Relaxed surfaces of ScCuO2 (R-3m)

Miller indices refer to the conventional cell with roughly a = 3.2 Å, c = 17.1 Å. A slab's termination, or an adsorbate's site, needn't be the most stable one. Unless it was free, the lattice is the bulk crystal's, which may come from another functional.

A (01-12) slab (3 Cu, 6 O and 3 Sc atoms), relaxed in r2SCAN:
12
Lattice="3.2158 0 0 0 5.9729 0 0 0 21.3265" pbc="T T F"
O 0 0.402 7.555
Cu 0 2.119 8.14
Sc 1.608 5.3 8.111
O 0 3.897 8.556
O 1.608 5.496 10.135
Cu 1.608 1.255 10.663
Sc 0 4.242 10.663
O 1.608 2.988 11.192
O 0 4.586 12.771
Cu 0 0.391 13.186
Sc 1.608 3.183 13.215
O 0 2.109 13.771

A (01-12) slab with CO added as an adsorbate (1 C, 6 Cu, 13 O and 6 Sc atoms), relaxed in r2SCAN with the first 14 atoms held:
26
Lattice="-6.4316 0 0 -3.2158 -5.9729 0 0 0 21.3265" pbc="T T F"
O -6.432 -5.571 6.305
O -3.216 -5.571 6.305
Cu -6.432 -3.853 6.89
Cu -3.216 -3.853 6.89
Sc -4.824 -0.673 6.861
Sc -1.608 -0.673 6.861
O -6.432 -2.076 7.306
O -3.216 -2.076 7.306
O -4.824 -0.477 8.885
O -1.608 -0.477 8.885
Cu -8.039 -4.718 9.413
Cu -4.824 -4.718 9.413
Sc -6.432 -1.731 9.413
Sc -3.216 -1.731 9.413
O -4.819 -2.993 9.933
O -1.611 -2.989 9.927
O -6.433 -1.402 11.502
O -3.218 -1.424 11.543
Sc -1.609 -2.816 11.943
Cu -6.49 -5.631 11.989
Sc -4.817 -2.844 11.958
O -3.208 -3.985 12.382
O -6.441 -3.908 12.54
Cu -9.149 -5.852 12.665
C -5.135 -0.142 14.255
O -4.619 -0.152 15.273

A (01-12) slab with CO added as an adsorbate (1 C, 6 Cu, 13 O and 6 Sc atoms), relaxed in r2SCAN with the first 14 atoms held:
26
Lattice="-6.4316 0 0 -3.2158 -5.9729 0 0 0 21.3265" pbc="T T F"
O -6.432 -5.571 6.305
O -3.216 -5.571 6.305
Cu -6.432 -3.853 6.89
Cu -3.216 -3.853 6.89
Sc -4.824 -0.673 6.861
Sc -1.608 -0.673 6.861
O -6.432 -2.076 7.306
O -3.216 -2.076 7.306
O -4.824 -0.477 8.885
O -1.608 -0.477 8.885
Cu -8.039 -4.718 9.413
Cu -4.824 -4.718 9.413
Sc -6.432 -1.731 9.413
Sc -3.216 -1.731 9.413
O -4.824 -2.989 9.937
O -1.608 -2.982 9.964
O -6.403 -1.369 11.507
O -3.245 -1.368 11.507
Cu -6.445 -5.572 11.948
Cu -3.202 -5.572 11.948
Sc -4.823 -2.791 11.952
Sc -1.608 -2.734 12.02
O -6.436 -3.853 12.532
O -3.211 -3.854 12.533
C -1.606 -1.32 14.156
O -1.604 -0.73 15.116
